Relaxed structures from a DFT study of Mg on Ru's site at the prismatic ⟨a⟩ edge dislocation in Ru (P63/mmc)

They can include metastable forms and reference structures, such as a clean host or a free molecule. Learned potentials proposed many of the starting structures, and made any amorphous part.

The defect in the dipole's cell (MgRu647), relaxed in PBEsol with the first 430 atoms held:
648
Lattice="36.5623 0 0 1.2785 27.9945 0 0 0 8.4954" pbc="T T T"
Ru 24.765 1.202 0.001
Ru 27.54 1.221 0.001
Ru 21.99 1.262 0.001
Ru 30.333 1.317 0.001
Ru 19.19 1.385 0.001
Ru 33.139 1.44 0.001
Ru 16.396 1.511 0.001
Ru 13.59 1.647 0.001
Ru 35.95 1.571 0.001
Ru 10.767 1.772 0.001
Ru 26.142 3.534 0.001
Ru 20.654 3.629 0.001
Ru 23.401 3.554 0.001
Ru 28.887 3.576 0.001
Ru 17.89 3.741 0.001
Ru 31.65 3.666 0.001
Ru 34.426 3.784 0.001
Ru 0.657 3.914 0.001
Ru 15.121 3.865 0.001
Ru 12.313 3.998 0.001
Ru 3.474 4.056 0.001
Ru 9.509 4.143 0.001
Ru 6.395 4.243 0.001
Ru 22.066 5.915 0.001
Ru 24.777 5.869 0.001
Ru 27.488 5.876 0.001
Ru 30.207 5.932 0.001
Ru 19.352 6 0.001
Ru 32.933 6.026 0.001
Ru 16.627 6.112 0.001
Ru 35.669 6.143 0.001
Ru 13.882 6.231 0.001
Ru 1.887 6.271 0.001
Ru 4.671 6.44 0
Ru 8.126 6.424 0.002
Ru 11.076 6.373 0.001
Ru 23.445 8.224 0.001
Ru 26.122 8.202 0.002
Ru 28.802 8.229 0.001
Ru 20.774 8.295 0.001
Ru 31.477 8.304 0.001
Ru 18.115 8.397 0.001
Ru 34.137 8.417 0.001
Ru 15.479 8.521 0.001
Ru 36.764 8.554 0.001
Ru 2.775 8.739 0.001
Ru 12.884 8.674 0.001
Ru 5.314 8.927 0
Ru 10.343 8.872 0.001
Ru 7.816 8.973 0
Ru 24.787 10.545 0.002
Ru 27.44 10.544 0.001
Ru 22.142 10.601 0.001
Ru 30.089 10.6 0.002
Ru 19.509 10.702 0.001
Ru 32.725 10.705 0.001
Ru 16.89 10.828 0.001
Ru 35.343 10.842 0.001
Ru 1.378 11.002 0.001
Ru 14.286 10.968 0.001
Ru 11.699 11.111 0
Ru 23.478 12.915 0.002
Ru 26.106 12.871 0.002
Ru 28.738 12.902 0.002
Ru 20.863 13.015 0.002
Ru 31.356 13.002 0.001
Ru 18.256 13.143 0.001
Ru 33.964 13.14 0.001
Ru 15.657 13.281 0.001
Ru 24.801 15.219 0.002
Ru 27.408 15.195 0.002
Ru 22.201 15.318 0.001
Ru 30.01 15.296 0.002
Ru 32.605 15.429 0.001
Ru 19.609 15.453 0.001
Ru 17.01 15.596 0.001
Ru 26.113 17.502 0.002
Ru 23.556 17.621 0.002
Ru 28.656 17.57 0.002
Ru 31.23 17.734 0.002
Ru 20.979 17.776 0.001
Ru 18.384 17.911 0.001
Ru 24.909 19.923 0.001
Ru 22.401 20.035 0.002
Ru 27.337 19.977 0.003
Ru 29.827 19.96 0.001
Ru 19.825 20.2 0.001
Ru 32.367 20.16 0.001
Ru 17.189 20.329 0.001
Ru 24.338 22.386 0.001
Ru 27.632 22.355 0.001
Ru 30.596 22.431 0.001
Ru 21.509 22.469 0.001
Ru 18.721 22.591 0.001
Ru 26.011 24.479 0.002
Ru 28.972 24.601 0.001
Ru 23.066 24.681 0.001
Ru 20.261 24.809 0.001
Ru 31.834 24.757 0.001
Ru 17.467 24.945 0.001
Ru 24.633 26.893 0.001
Ru 27.444 26.863 0.001
Ru 21.782 27.03 0.001
Ru 30.282 26.962 0.001
Ru 33.114 27.098 0.001
Ru 18.981 27.157 0.001
Ru 16.175 27.292 0.001
Ru 26.152 0.435 2.125
Ru 23.372 0.461 2.125
Ru 28.958 0.516 2.125
Ru 20.559 0.578 2.125
Ru 31.766 0.639 2.125
Ru 17.763 0.703 2.125
Ru 14.957 0.839 2.125
Ru 34.579 0.771 2.125
Ru 12.157 0.965 2.125
Ru 22.014 2.82 2.125
Ru 24.768 2.768 2.125
Ru 27.522 2.782 2.125
Ru 19.245 2.928 2.125
Ru 30.288 2.863 2.125
Ru 16.472 3.05 2.125
Ru 33.07 2.978 2.125
Ru 35.86 3.106 2.125
Ru 2.108 3.243 2.125
Ru 13.678 3.187 2.125
Ru 10.872 3.315 2.124
Ru 4.968 3.399 2.125
Ru 7.934 3.515 2.124
Ru 23.413 5.112 2.125
Ru 26.134 5.093 2.125
Ru 28.861 5.13 2.125
Ru 20.689 5.183 2.125
Ru 31.595 5.213 2.125
Ru 17.957 5.288 2.125
Ru 34.339 5.323 2.125
Ru 0.541 5.446 2.125
Ru 15.217 5.404 2.125
Ru 12.43 5.527 2.125
Ru 3.346 5.568 2.125
Ru 6.318 5.638 2.125
Ru 9.603 5.611 2.124
Ru 24.779 7.427 2.125
Ru 27.469 7.432 2.125
Ru 22.092 7.472 2.125
Ru 30.161 7.484 2.125
Ru 19.414 7.556 2.125
Ru 32.845 7.577 2.125
Ru 16.748 7.666 2.125
Ru 35.508 7.695 2.125
Ru 1.57 7.84 2.125
Ru 14.112 7.795 2.125
Ru 4.108 8.04 2.125
Ru 6.596 8.019 2.122
Ru 11.534 7.96 2.124
Ru 9.025 8.075 2.125
Ru 23.453 9.779 2.125
Ru 26.115 9.755 2.125
Ru 28.778 9.782 2.125
Ru 20.803 9.855 2.125
Ru 31.433 9.858 2.125
Ru 18.169 9.961 2.125
Ru 34.069 9.974 2.125
Ru 15.552 10.085 2.125
Ru 36.681 10.11 2.125
Ru 12.957 10.219 2.124
Ru 2.706 10.267 2.124
Ru 10.38 10.374 2.124
Ru 24.786 12.099 2.125
Ru 27.429 12.095 2.126
Ru 22.152 12.162 2.125
Ru 30.068 12.155 2.125
Ru 19.533 12.269 2.125
Ru 32.691 12.267 2.125
Ru 16.926 12.399 2.125
Ru 35.298 12.409 2.125
Ru 14.328 12.541 2.125
Ru 26.103 14.41 2.126
Ru 28.726 14.444 2.126
Ru 23.483 14.462 2.125
Ru 20.877 14.573 2.125
Ru 31.336 14.554 2.125
Ru 18.28 14.714 2.125
Ru 33.936 14.703 2.125
Ru 15.679 14.852 2.125
Ru 27.396 16.73 2.126
Ru 24.816 16.764 2.125
Ru 29.973 16.85 2.126
Ru 22.238 16.884 2.125
Ru 19.65 17.027 2.125
Ru 32.559 16.998 2.125
Ru 17.046 17.167 2.125
Ru 26.119 19.024 2.126
Ru 23.592 19.123 2.125
Ru 28.622 19.073 2.126
Ru 21.052 19.321 2.125
Ru 31.161 19.262 2.125
Ru 18.457 19.474 2.125
Ru 22.864 21.622 2.125
Ru 25.816 21.575 2.124
Ru 29.276 21.558 2.126
Ru 32.054 21.729 2.125
Ru 20.056 21.765 2.125
Ru 17.312 21.883 2.125
Ru 27.551 23.753 2.124
Ru 24.431 23.853 2.125
Ru 30.466 23.945 2.125
Ru 21.627 23.997 2.125
Ru 18.818 24.131 2.125
Ru 26.044 26.086 2.125
Ru 23.173 26.223 2.125
Ru 28.871 26.155 2.125
Ru 20.35 26.348 2.125
Ru 31.738 26.294 2.125
Ru 17.544 26.485 2.125
Ru 24.765 1.202 4.249
Ru 27.54 1.221 4.249
Ru 21.99 1.262 4.249
Ru 30.333 1.317 4.249
Ru 19.19 1.385 4.249
Ru 33.139 1.44 4.249
Ru 16.396 1.511 4.249
Ru 13.59 1.647 4.249
Ru 35.95 1.571 4.249
Ru 10.767 1.772 4.249
Ru 26.142 3.534 4.249
Ru 20.654 3.629 4.249
Ru 23.401 3.554 4.249
Ru 28.887 3.576 4.249
Ru 17.89 3.741 4.249
Ru 31.65 3.666 4.249
Ru 34.426 3.784 4.249
Ru 0.657 3.914 4.249
Ru 15.121 3.864 4.249
Ru 12.313 3.998 4.249
Ru 3.474 4.056 4.248
Ru 9.509 4.143 4.249
Ru 6.395 4.243 4.249
Ru 22.066 5.915 4.249
Ru 24.777 5.869 4.249
Ru 27.488 5.876 4.249
Ru 30.207 5.932 4.249
Ru 19.352 6 4.249
Ru 32.933 6.026 4.249
Ru 16.627 6.112 4.249
Ru 35.669 6.143 4.249
Ru 13.882 6.231 4.248
Ru 1.887 6.271 4.248
Ru 4.671 6.439 4.248
Ru 8.126 6.424 4.25
Ru 11.076 6.373 4.249
Ru 23.445 8.224 4.249
Ru 26.122 8.202 4.249
Ru 28.802 8.229 4.249
Ru 20.774 8.295 4.249
Ru 31.477 8.304 4.249
Ru 18.115 8.397 4.249
Ru 34.137 8.417 4.249
Ru 15.479 8.521 4.249
Ru 36.764 8.554 4.249
Ru 2.775 8.739 4.248
Ru 12.884 8.674 4.248
Ru 5.314 8.927 4.248
Ru 10.343 8.872 4.249
Ru 7.816 8.973 4.247
Ru 24.787 10.545 4.249
Ru 27.44 10.544 4.249
Ru 22.142 10.601 4.249
Ru 30.089 10.6 4.249
Ru 19.509 10.702 4.249
Ru 32.725 10.705 4.249
Ru 16.89 10.828 4.249
Ru 35.343 10.842 4.249
Ru 1.378 11.002 4.248
Ru 14.286 10.968 4.249
Ru 11.699 11.111 4.248
Ru 23.478 12.915 4.249
Ru 26.106 12.871 4.249
Ru 28.738 12.902 4.249
Ru 20.863 13.015 4.249
Ru 31.356 13.002 4.249
Ru 18.256 13.143 4.249
Ru 33.964 13.14 4.249
Ru 15.657 13.281 4.249
Ru 24.801 15.219 4.25
Ru 27.408 15.195 4.249
Ru 22.201 15.318 4.249
Ru 30.01 15.296 4.249
Ru 32.605 15.429 4.249
Ru 19.609 15.453 4.249
Ru 17.01 15.596 4.249
Ru 26.113 17.502 4.25
Ru 23.556 17.621 4.249
Ru 28.656 17.57 4.25
Ru 31.23 17.734 4.249
Ru 20.979 17.776 4.249
Ru 18.384 17.911 4.249
Ru 24.909 19.923 4.249
Ru 22.401 20.035 4.249
Ru 29.827 19.96 4.249
Ru 19.825 20.2 4.249
Ru 32.367 20.16 4.249
Ru 17.189 20.329 4.249
Ru 24.338 22.386 4.249
Ru 27.632 22.355 4.248
Ru 30.596 22.431 4.249
Ru 21.509 22.469 4.249
Ru 18.721 22.591 4.249
Ru 26.011 24.479 4.25
Ru 28.972 24.601 4.249
Ru 23.066 24.681 4.249
Ru 20.261 24.809 4.249
Ru 31.834 24.757 4.249
Ru 17.467 24.945 4.249
Ru 24.633 26.893 4.249
Ru 27.444 26.863 4.249
Ru 21.782 27.03 4.249
Ru 30.282 26.962 4.249
Ru 33.114 27.098 4.249
Ru 18.981 27.157 4.249
Ru 16.175 27.292 4.249
Ru 27.337 19.977 4.251
Ru 26.152 0.435 6.373
Ru 23.372 0.461 6.373
Ru 28.958 0.516 6.373
Ru 20.559 0.578 6.373
Ru 31.766 0.639 6.373
Ru 17.763 0.703 6.373
Ru 14.957 0.839 6.372
Ru 34.579 0.771 6.373
Ru 12.157 0.965 6.373
Ru 22.014 2.82 6.373
Ru 24.768 2.768 6.373
Ru 27.522 2.782 6.373
Ru 19.245 2.928 6.373
Ru 30.288 2.863 6.373
Ru 16.472 3.05 6.373
Ru 33.07 2.978 6.373
Ru 35.86 3.106 6.372
Ru 2.108 3.243 6.372
Ru 13.678 3.187 6.373
Ru 10.872 3.315 6.372
Ru 4.968 3.399 6.372
Ru 7.934 3.515 6.372
Ru 23.413 5.112 6.373
Ru 26.134 5.093 6.373
Ru 28.861 5.13 6.373
Ru 20.689 5.183 6.373
Ru 31.595 5.213 6.373
Ru 17.957 5.288 6.373
Ru 34.339 5.323 6.372
Ru 0.541 5.446 6.372
Ru 15.217 5.404 6.373
Ru 12.43 5.527 6.373
Ru 3.346 5.568 6.373
Ru 6.318 5.638 6.373
Ru 9.602 5.611 6.372
Ru 24.779 7.427 6.373
Ru 27.469 7.432 6.373
Ru 22.092 7.472 6.373
Ru 30.161 7.484 6.373
Ru 19.414 7.556 6.373
Ru 32.845 7.577 6.372
Ru 16.748 7.666 6.373
Ru 35.508 7.695 6.373
Ru 1.57 7.84 6.373
Ru 14.112 7.795 6.372
Ru 4.108 8.04 6.372
Ru 6.596 8.019 6.37
Ru 11.534 7.96 6.372
Ru 9.025 8.075 6.372
Ru 23.453 9.779 6.373
Ru 26.115 9.755 6.373
Ru 28.778 9.782 6.373
Ru 20.803 9.855 6.373
Ru 31.433 9.858 6.373
Ru 18.169 9.961 6.373
Ru 34.069 9.974 6.373
Ru 15.552 10.085 6.372
Ru 36.681 10.11 6.372
Ru 12.957 10.219 6.372
Ru 2.706 10.267 6.372
Ru 10.38 10.374 6.372
Ru 24.786 12.099 6.373
Ru 27.429 12.095 6.373
Ru 22.152 12.162 6.373
Ru 30.068 12.155 6.373
Ru 19.533 12.269 6.373
Ru 32.691 12.267 6.373
Ru 16.926 12.399 6.372
Ru 35.298 12.409 6.372
Ru 14.328 12.541 6.372
Ru 26.103 14.41 6.373
Ru 28.726 14.444 6.373
Ru 23.483 14.462 6.373
Ru 20.877 14.573 6.373
Ru 31.336 14.554 6.373
Ru 18.28 14.714 6.372
Ru 33.936 14.703 6.373
Ru 15.679 14.852 6.372
Ru 27.396 16.73 6.373
Ru 24.816 16.764 6.373
Ru 29.973 16.85 6.373
Ru 22.238 16.884 6.373
Ru 19.65 17.027 6.373
Ru 32.559 16.998 6.373
Ru 17.046 17.167 6.372
Ru 26.119 19.024 6.374
Ru 23.592 19.123 6.373
Ru 28.622 19.073 6.373
Ru 21.052 19.321 6.373
Ru 31.161 19.262 6.373
Ru 18.457 19.474 6.373
Ru 22.864 21.622 6.372
Ru 25.816 21.575 6.371
Ru 29.276 21.558 6.373
Ru 32.054 21.729 6.372
Ru 20.056 21.765 6.373
Ru 17.312 21.883 6.372
Ru 27.551 23.753 6.372
Ru 24.431 23.853 6.372
Ru 30.466 23.945 6.373
Ru 21.627 23.997 6.372
Ru 18.818 24.131 6.372
Ru 26.044 26.086 6.373
Ru 23.173 26.223 6.373
Ru 28.871 26.155 6.373
Ru 20.35 26.348 6.372
Ru 31.738 26.294 6.373
Ru 17.544 26.485 6.372
Ru 2.202 1.706 0.002
Ru 5.069 1.845 0.001
Ru 7.899 1.91 0.001
Ru 3.964 11.149 0.001
Ru 9.12 11.231 0.001
Ru 6.54 11.266 0.001
Ru 36.562 13.296 0.001
Ru 2.599 13.442 0.001
Ru 13.06 13.421 0.001
Ru 10.455 13.531 0.001
Ru 5.21 13.55 0.001
Ru 7.834 13.584 0.001
Ru 35.199 15.589 0.001
Ru 1.244 15.729 0.002
Ru 14.404 15.725 0.001
Ru 3.866 15.838 0.002
Ru 11.786 15.831 0.001
Ru 6.507 15.902 0.002
Ru 9.153 15.892 0.002
Ru 33.816 17.889 0.002
Ru 15.769 18.034 0.001
Ru 36.428 18.024 0.002
Ru 2.499 18.137 0.003
Ru 13.135 18.139 0.002
Ru 5.154 18.198 0.003
Ru 7.825 18.224 0.003
Ru 10.487 18.213 0.002
Ru 34.988 20.303 0.002
Ru 1.086 20.422 0.003
Ru 14.527 20.438 0.002
Ru 3.76 20.516 0.003
Ru 11.85 20.523 0.002
Ru 6.467 20.566 0.003
Ru 9.174 20.572 0.002
Ru 33.399 22.553 0.002
Ru 15.982 22.707 0.001
Ru 36.158 22.677 0.003
Ru 2.345 22.784 0.003
Ru 13.253 22.813 0.002
Ru 5.06 22.879 0.003
Ru 7.819 22.916 0.003
Ru 10.523 22.882 0.003
Ru 34.641 24.894 0.002
Ru 37.428 25.022 0.002
Ru 3.646 25.14 0.003
Ru 14.695 25.067 0.002
Ru 6.416 25.219 0.003
Ru 9.175 25.233 0.003
Ru 11.927 25.176 0.002
Ru 35.924 27.228 0.002
Ru 2.17 27.363 0.002
Ru 13.38 27.417 0.002
Ru 4.981 27.484 0.002
Ru 10.57 27.537 0.002
Ru 7.787 27.564 0.002
Ru 0.826 0.903 2.126
Ru 3.658 1.039 2.125
Ru 6.497 1.136 2.125
Ru 9.308 1.103 2.126
Ru 5.28 10.429 2.124
Ru 7.822 10.494 2.124
Ru 1.331 12.57 2.125
Ru 3.926 12.703 2.125
Ru 11.736 12.677 2.125
Ru 6.529 12.801 2.125
Ru 9.136 12.777 2.125
Ru 36.533 14.857 2.125
Ru 2.578 14.993 2.127
Ru 13.074 14.979 2.124
Ru 5.197 15.093 2.123
Ru 7.83 15.123 2.123
Ru 10.459 15.076 2.126
Ru 35.154 17.155 2.125
Ru 1.207 17.29 2.127
Ru 14.429 17.292 2.124
Ru 3.843 17.392 2.124
Ru 9.152 17.445 2.123
Ru 11.798 17.391 2.126
Ru 6.495 17.458 2.126
Ru 33.734 19.445 2.126
Ru 15.823 19.598 2.125
Ru 36.359 19.582 2.128
Ru 2.452 19.692 2.124
Ru 13.166 19.699 2.127
Ru 5.124 19.76 2.081
Ru 7.825 19.786 2.08
Ru 10.499 19.769 2.124
Ru 34.832 21.854 2.126
Ru 1.003 21.973 2.125
Ru 14.586 21.994 2.125
Ru 3.736 22.061 2.127
Ru 6.449 22.138 2.078
Ru 9.154 22.121 2.126
Ru 11.874 22.081 2.125
Ru 33.283 24.086 2.126
Ru 36.073 24.215 2.126
Ru 2.287 24.333 2.125
Ru 16.049 24.254 2.125
Ru 5.046 24.429 2.124
Ru 10.539 24.443 2.125
Ru 13.286 24.366 2.126
Ru 7.801 24.47 2.124
Ru 34.552 26.429 2.125
Ru 14.749 26.61 2.125
Ru 37.363 26.558 2.126
Ru 3.603 26.685 2.128
Ru 11.949 26.733 2.126
Ru 6.399 26.78 2.128
Ru 9.176 26.797 2.128
Ru 2.203 1.705 4.249
Ru 5.069 1.844 4.249
Ru 7.897 1.909 4.249
Ru 3.964 11.15 4.248
Ru 9.12 11.232 4.248
Ru 6.54 11.267 4.248
Ru 36.562 13.297 4.249
Ru 2.599 13.442 4.249
Ru 13.059 13.423 4.249
Ru 10.454 13.531 4.249
Ru 5.208 13.55 4.249
Ru 7.836 13.584 4.249
Ru 35.2 15.59 4.249
Ru 1.243 15.727 4.249
Ru 14.403 15.726 4.249
Ru 11.787 15.829 4.249
Ru 3.872 15.853 4.25
Ru 6.507 15.899 4.249
Ru 9.147 15.907 4.249
Ru 33.817 17.889 4.249
Ru 15.767 18.033 4.249
Ru 36.426 18.022 4.25
Ru 13.137 18.137 4.249
Ru 7.834 18.209 4.25
Ru 10.485 18.216 4.25
Ru 34.989 20.303 4.25
Ru 14.526 20.438 4.249
Ru 33.401 22.553 4.249
Ru 15.98 22.707 4.249
Ru 13.255 22.811 4.25
Ru 34.643 24.894 4.25
Ru 14.693 25.067 4.249
Ru 11.928 25.177 4.25
Ru 35.925 27.228 4.249
Ru 2.171 27.361 4.25
Ru 13.378 27.417 4.249
Ru 10.57 27.535 4.249
Ru 7.788 27.566 4.25
Ru 2.501 18.139 4.25
Ru 5.145 18.181 4.251
Ru 1.101 20.42 4.25
Ru 3.74 20.513 4.251
Ru 11.834 20.522 4.25
Mg 6.468 20.575 4.25
Ru 9.193 20.57 4.251
Ru 36.156 22.676 4.25
Ru 2.344 22.787 4.251
Ru 5.05 22.895 4.251
Ru 7.83 22.934 4.252
Ru 10.524 22.883 4.251
Ru 37.426 25.023 4.25
Ru 3.659 25.131 4.251
Ru 6.416 25.212 4.251
Ru 9.162 25.222 4.251
Ru 4.98 27.487 4.25
Ru 0.826 0.902 6.373
Ru 3.658 1.039 6.374
Ru 6.497 1.136 6.374
Ru 9.308 1.103 6.373
Ru 5.28 10.429 6.372
Ru 7.823 10.494 6.372
Ru 1.331 12.569 6.372
Ru 3.926 12.703 6.372
Ru 11.736 12.677 6.372
Ru 6.529 12.801 6.372
Ru 9.136 12.776 6.372
Ru 36.533 14.857 6.374
Ru 2.579 14.992 6.372
Ru 13.074 14.978 6.373
Ru 5.198 15.093 6.375
Ru 7.83 15.123 6.375
Ru 10.459 15.077 6.372
Ru 35.154 17.155 6.374
Ru 1.208 17.29 6.373
Ru 14.429 17.292 6.374
Ru 3.843 17.392 6.376
Ru 9.152 17.445 6.376
Ru 11.798 17.391 6.373
Ru 6.496 17.457 6.374
Ru 33.734 19.445 6.373
Ru 15.823 19.597 6.373
Ru 36.359 19.582 6.372
Ru 2.453 19.692 6.377
Ru 13.166 19.699 6.372
Ru 5.124 19.759 6.421
Ru 7.826 19.785 6.421
Ru 10.499 19.769 6.377
Ru 34.832 21.854 6.374
Ru 1.003 21.973 6.376
Ru 14.586 21.994 6.373
Ru 3.736 22.06 6.376
Ru 6.45 22.137 6.424
Ru 9.154 22.121 6.376
Ru 11.874 22.081 6.375
Ru 33.283 24.086 6.373
Ru 36.073 24.215 6.374
Ru 2.287 24.333 6.376
Ru 16.049 24.254 6.373
Ru 5.046 24.428 6.378
Ru 10.539 24.443 6.376
Ru 13.286 24.366 6.373
Ru 7.801 24.469 6.378
Ru 34.552 26.429 6.373
Ru 14.749 26.61 6.373
Ru 37.363 26.558 6.373
Ru 3.603 26.684 6.373
Ru 11.949 26.733 6.373
Ru 6.399 26.78 6.373
Ru 9.176 26.797 6.372

The defect in the perfect supercell (MgRu255), relaxed in PBEsol with the first 38 atoms held:
256
Lattice="21.528 0 0 10.764 18.6438 0 0 0 8.4954" pbc="T T T"
Ru 10.762 1.553 0
Ru 10.762 6.214 0
Ru 9.417 8.544 0
Ru 12.108 8.544 0
Ru 16.144 10.874 0
Ru 26.908 10.874 0
Ru 20.181 13.205 0
Ru 22.872 13.205 0
Ru 21.526 15.535 0
Ru 10.766 3.108 2.124
Ru 10.766 7.769 2.124
Ru 6.729 10.1 2.124
Ru 14.802 10.1 2.124
Ru 18.839 12.43 2.124
Ru 21.53 12.43 2.124
Ru 24.221 12.43 2.124
Ru 20.184 14.761 2.124
Ru 22.875 14.761 2.124
Ru 21.53 17.091 2.124
Ru 10.762 1.553 4.248
Ru 10.762 6.214 4.248
Ru 9.417 8.544 4.248
Ru 12.108 8.544 4.248
Ru 16.144 10.874 4.248
Ru 26.908 10.874 4.248
Ru 20.181 13.205 4.248
Ru 22.872 13.205 4.248
Ru 21.526 15.535 4.248
Ru 10.766 3.108 6.372
Ru 10.766 7.769 6.372
Ru 6.729 10.1 6.372
Ru 14.802 10.1 6.372
Ru 18.839 12.43 6.372
Ru 21.53 12.43 6.372
Ru 24.221 12.43 6.372
Ru 20.184 14.761 6.372
Ru 22.875 14.761 6.372
Ru 21.53 17.091 6.372
Ru 5.369 1.55 -0.001
Ru 2.726 1.555 0
Ru 8.075 1.553 0
Ru 13.449 1.553 0
Ru 16.156 1.55 0
Ru 4.035 3.883 0
Ru 6.73 3.883 0
Ru 9.415 3.883 0
Ru 12.109 3.883 0
Ru 14.795 3.883 0
Ru 17.489 3.883 0
Ru 22.893 3.913 0
Ru 5.382 6.217 0
Ru 8.071 6.213 0
Ru 13.453 6.213 0
Ru 16.143 6.216 0
Ru 21.527 6.214 0
Ru 24.209 6.205 -0.001
Ru 6.725 8.543 0
Ru 14.799 8.543 0
Ru 17.488 8.547 0
Ru 20.18 8.548 0
Ru 22.872 8.548 0
Ru 25.565 8.547 0
Ru 8.072 10.876 0
Ru 10.762 10.875 0
Ru 13.452 10.876 0
Ru 18.836 10.873 0
Ru 21.526 10.875 0
Ru 24.216 10.873 0
Ru 9.414 13.202 0
Ru 12.11 13.202 0
Ru 14.8 13.202 0
Ru 17.489 13.206 0
Ru 25.563 13.206 0
Ru 28.252 13.201 0
Ru 10.761 15.535 0
Ru 13.449 15.546 -0.001
Ru 16.148 15.533 0
Ru 18.835 15.535 0
Ru 24.216 15.535 0
Ru 26.904 15.532 0
Ru 29.603 15.547 0
Ru 14.8 17.866 0
Ru 17.494 17.864 0
Ru 20.179 17.866 0
Ru 22.873 17.866 0
Ru 25.558 17.864 0
Ru 4.046 0.777 2.127
Ru 6.733 0.779 2.123
Ru 9.421 0.778 2.124
Ru 12.111 0.778 2.124
Ru 14.798 0.779 2.123
Ru 17.487 0.777 2.126
Ru 2.688 3.105 2.123
Ru 5.386 3.11 2.125
Ru 8.075 3.108 2.124
Ru 13.457 3.108 2.124
Ru 16.146 3.109 2.125
Ru 18.846 3.105 2.124
Ru 4.04 5.439 2.125
Ru 6.73 5.439 2.123
Ru 9.421 5.439 2.124
Ru 12.111 5.439 2.124
Ru 14.802 5.439 2.123
Ru 17.492 5.439 2.125
Ru 20.181 5.444 2.126
Ru 22.878 5.446 2.127
Ru 5.384 7.769 2.124
Ru 8.076 7.769 2.124
Ru 13.457 7.769 2.124
Ru 16.148 7.77 2.123
Ru 18.836 7.772 2.122
Ru 21.53 7.774 2.122
Ru 24.224 7.771 2.123
Ru 9.421 10.099 2.124
Ru 12.111 10.1 2.124
Ru 17.493 10.099 2.124
Ru 20.184 10.101 2.125
Ru 22.876 10.101 2.125
Ru 25.566 10.1 2.124
Ru 8.075 12.431 2.124
Ru 10.766 12.43 2.123
Ru 13.457 12.43 2.123
Ru 16.147 12.43 2.124
Ru 26.912 12.43 2.124
Ru 9.42 14.759 2.126
Ru 12.111 14.759 2.125
Ru 14.803 14.757 2.122
Ru 17.495 14.76 2.125
Ru 25.565 14.759 2.125
Ru 28.256 14.757 2.123
Ru 10.766 17.099 2.124
Ru 13.46 17.086 2.126
Ru 16.152 17.089 2.122
Ru 18.84 17.091 2.125
Ru 24.219 17.09 2.124
Ru 26.908 17.089 2.123
Ru 29.599 17.086 2.127
Ru 1.361 0.771 2.169
Ru 20.171 0.77 2.169
Ru 21.53 3.124 2.169
Ru 2.706 1.557 4.247
Ru 5.385 1.554 4.247
Ru 8.075 1.553 4.248
Ru 13.449 1.552 4.247
Ru 16.14 1.553 4.247
Ru 18.819 1.555 4.246
Ru 21.526 1.553 4.247
Ru 4.033 3.882 4.248
Ru 6.728 3.884 4.248
Ru 9.417 3.883 4.248
Ru 12.107 3.883 4.248
Ru 14.796 3.884 4.247
Ru 17.491 3.882 4.247
Ru 20.17 3.895 4.247
Ru 22.884 3.895 4.247
Ru 5.382 6.215 4.248
Ru 8.072 6.214 4.248
Ru 13.453 6.214 4.248
Ru 16.142 6.215 4.247
Ru 18.833 6.217 4.247
Ru 21.526 6.219 4.247
Ru 24.22 6.217 4.247
Ru 6.726 8.544 4.248
Ru 14.798 8.544 4.248
Ru 17.488 8.547 4.248
Ru 20.181 8.546 4.248
Ru 22.872 8.546 4.248
Ru 25.565 8.547 4.248
Ru 8.071 10.874 4.248
Ru 10.762 10.874 4.248
Ru 13.453 10.874 4.248
Ru 18.835 10.875 4.248
Ru 21.526 10.875 4.248
Ru 24.217 10.875 4.248
Ru 9.416 13.202 4.247
Ru 12.108 13.202 4.247
Ru 14.801 13.201 4.248
Ru 17.49 13.204 4.248
Ru 25.562 13.204 4.248
Ru 28.251 13.201 4.247
Ru 10.762 15.537 4.247
Ru 13.456 15.531 4.247
Ru 16.146 15.534 4.248
Ru 18.836 15.535 4.248
Ru 24.216 15.535 4.248
Ru 26.906 15.534 4.247
Ru 29.597 15.531 4.247
Ru 12.113 17.85 4.248
Ru 14.804 17.863 4.247
Ru 17.492 17.865 4.248
Ru 20.181 17.866 4.248
Ru 22.871 17.866 4.248
Ru 25.56 17.865 4.247
Ru 28.248 17.863 4.247
Ru 30.939 17.851 4.246
Ru 1.361 0.77 6.324
Ru 20.171 0.77 6.327
Ru 21.53 3.124 6.324
Ru 4.046 0.777 6.367
Ru 6.733 0.779 6.373
Ru 9.42 0.778 6.372
Ru 12.111 0.778 6.372
Ru 14.799 0.779 6.373
Ru 17.487 0.777 6.368
Ru 2.686 3.104 6.372
Ru 5.386 3.109 6.37
Ru 8.075 3.108 6.372
Ru 13.457 3.108 6.372
Ru 16.147 3.109 6.369
Ru 18.845 3.104 6.37
Ru 4.04 5.44 6.37
Ru 6.731 5.439 6.372
Ru 9.421 5.439 6.372
Ru 12.111 5.439 6.372
Ru 14.802 5.439 6.372
Ru 17.492 5.439 6.369
Ru 20.182 5.444 6.368
Ru 22.879 5.446 6.367
Ru 5.384 7.769 6.371
Ru 8.075 7.77 6.372
Ru 13.457 7.769 6.372
Ru 16.148 7.769 6.372
Ru 18.836 7.772 6.372
Ru 21.53 7.774 6.372
Ru 24.224 7.772 6.373
Ru 9.42 10.1 6.372
Ru 12.111 10.1 6.372
Ru 17.493 10.099 6.372
Ru 20.184 10.101 6.371
Ru 22.876 10.102 6.371
Ru 25.566 10.1 6.372
Ru 8.074 12.43 6.372
Ru 10.766 12.43 6.372
Ru 13.457 12.43 6.372
Ru 16.147 12.43 6.372
Ru 26.912 12.43 6.372
Ru 9.42 14.759 6.369
Ru 12.111 14.759 6.369
Ru 14.803 14.757 6.372
Ru 17.495 14.759 6.371
Ru 25.565 14.76 6.371
Ru 28.256 14.757 6.373
Ru 10.765 17.099 6.37
Ru 13.461 17.087 6.368
Ru 16.152 17.089 6.372
Ru 18.841 17.09 6.371
Ru 24.22 17.091 6.371
Ru 26.907 17.088 6.372
Ru 29.599 17.086 6.368
Ru 18.797 1.556 8.494
Mg 21.527 1.553 8.494
Ru 20.16 3.913 8.494
Ru 18.843 6.205 8.495
Ru 12.123 17.832 8.494
Ru 30.928 17.831 8.494
Ru 28.252 17.865 8.494
